Relaxed structures from a DFT study of gaseous GeF2(NH2); name: amidodifluorogermanium

They can include metastable forms and fragments. An ion may have rearranged or come apart. Learned potentials proposed many of the starting structures.

The neutral form of GeF2(NH2) (2 F, 1 Ge, 2 H and 1 N atoms, doublet), relaxed in ωB97X-D3(BJ):
6
pbc="F F F"
Ge 0.436 -0.305 -0.749
F 1.625 -1.315 0.02
F 1.262 1.158 -1.202
N -0.726 0.181 0.58
H -1.185 -0.593 1.044
H -1.412 0.874 0.307

The cation of GeF2(NH2) (2 F, 1 Ge, 2 H and 1 N atoms, charge +1, singlet), relaxed in ωB97X-D3(BJ):
6
pbc="F F F"
Ge 0.681 -0.029 -0.274
F 1.726 -1.287 0.037
F 1.305 1.165 -1.252
N -0.909 0.036 0.364
H -1.276 -0.7 0.954
H -1.528 0.814 0.171

The anion of GeF2(NH2) (2 F, 1 Ge, 2 H and 1 N atoms, charge -1, singlet), relaxed in ωB97X-D3(BJ):
6
pbc="F F F"
Ge -1.108 0.033 0.265
F -1.198 -1.119 -1.153
F -0.814 1.517 -0.798
N 0.726 -0.387 0.632
H 1.123 0.289 1.278
H 1.271 -0.334 -0.224
